Relaxed crystal structures

Sc2SnH2 (I4/mmm), relaxed in r2SCAN:
{"group": "I4/mmm", "cell": {"a": 3.72, "c": 10.083}, "sites": [["Sc", "4e", 0, 0, 0.3421], ["Sn", "2a", 0, 0, 0], ["H", "4d", 0, 0.5, 0.25]]}

ScCo2Si2 (I4/mmm), relaxed in r2SCAN:
{"group": "I4/mmm", "cell": {"a": 3.745, "c": 9.547}, "sites": [["Sc", "2a", 0, 0, 0], ["Co", "4d", 0, 0.5, 0.25], ["Si", "4e", 0, 0, 0.3753]]}

ScNi2Si2 (I4/mmm), relaxed in r2SCAN:
{"group": "I4/mmm", "cell": {"a": 3.794, "c": 9.527}, "sites": [["Sc", "2a", 0, 0, 0], ["Ni", "4d", 0, 0.5, 0.25], ["Si", "4e", 0, 0, 0.3782]]}

ScFe2Si2 (I4/mmm), relaxed in r2SCAN:
{"group": "I4/mmm", "cell": {"a": 3.705, "c": 10.473}, "sites": [["Sc", "2a", 0, 0, 0], ["Fe", "4d", 0, 0.5, 0.25], ["Si", "4e", 0, 0, 0.3903]]}

ScFe2Si2 (I4/mmm), no spin, relaxed in r2SCAN:
{"group": "I4/mmm", "cell": {"a": 3.859, "c": 9.213}, "sites": [["Sc", "2a", 0, 0, 0], ["Fe", "4d", 0, 0.5, 0.25], ["Si", "4e", 0, 0, 0.3687]]}

ScCo2B2 (I4/mmm), relaxed in r2SCAN:
{"group": "I4/mmm", "cell": {"a": 3.458, "c": 8.443}, "sites": [["Sc", "2a", 0, 0, 0], ["Co", "4d", 0, 0.5, 0.25], ["B", "4e", 0, 0, 0.3749]]}

ScRu2Si2 (I4/mmm), relaxed in r2SCAN:
{"group": "I4/mmm", "cell": {"a": 4.117, "c": 9.247}, "sites": [["Sc", "2a", 0, 0, 0], ["Ru", "4d", 0, 0.5, 0.25], ["Si", "4e", 0, 0, 0.3704]]}

ScFe2B2 (I4/mmm), relaxed in r2SCAN:
{"group": "I4/mmm", "cell": {"a": 3.377, "c": 9.132}, "sites": [["Sc", "2a", 0, 0, 0], ["Fe", "4d", 0, 0.5, 0.25], ["B", "4e", 0, 0, 0.3995]]}

ScFe2B2 (I4/mmm), no spin, relaxed in r2SCAN:
{"group": "I4/mmm", "cell": {"a": 3.408, "c": 8.761}, "sites": [["Sc", "2a", 0, 0, 0], ["Fe", "4d", 0, 0.5, 0.25], ["B", "4e", 0, 0, 0.3841]]}

ScNi2B2 (I4/mmm), relaxed in r2SCAN:
{"group": "I4/mmm", "cell": {"a": 3.43, "c": 8.587}, "sites": [["Sc", "2a", 0, 0, 0], ["Ni", "4d", 0, 0.5, 0.25], ["B", "4e", 0, 0, 0.3945]]}

ScMn2B2 (I4/mmm), relaxed in r2SCAN:
{"group": "I4/mmm", "cell": {"a": 3.448, "c": 9.24}, "sites": [["Sc", "2a", 0, 0, 0], ["Mn", "4d", 0, 0.5, 0.25], ["B", "4e", 0, 0, 0.4034]]}

ScMn2B2 (I4/mmm), no spin, relaxed in r2SCAN:
{"group": "I4/mmm", "cell": {"a": 3.34, "c": 9.213}, "sites": [["Sc", "2a", 0, 0, 0], ["Mn", "4d", 0, 0.5, 0.25], ["B", "4e", 0, 0, 0.3985]]}

ScCu2Si2 (I4/mmm), relaxed in r2SCAN:
{"group": "I4/mmm", "cell": {"a": 3.802, "c": 10.028}, "sites": [["Sc", "2a", 0, 0, 0], ["Cu", "4d", 0, 0.5, 0.25], ["Si", "4e", 0, 0, 0.3864]]}

ScNi2B2 (C2/c), relaxed in r2SCAN:
{"group": "C2/c", "cell": {"a": 8.219, "b": 4.851, "c": 6.915, "beta": 127.14}, "sites": [["Sc", "4e", 0, 0.1177, 0.25], ["Ni", "8f", 0.1312, 0.5961, 0.2022], ["B", "8f", 0.1677, 0.3311, 0.0176]]}

ScNi2B2 (Cmmm), relaxed in r2SCAN:
{"group": "Cmmm", "cell": {"a": 2.944, "b": 12.342, "c": 2.884}, "sites": [["Sc", "2a", 0, 0, 0], ["Ni", "4j", 0, 0.3368, 0.5], ["B", "4i", 0, 0.209, 0]]}
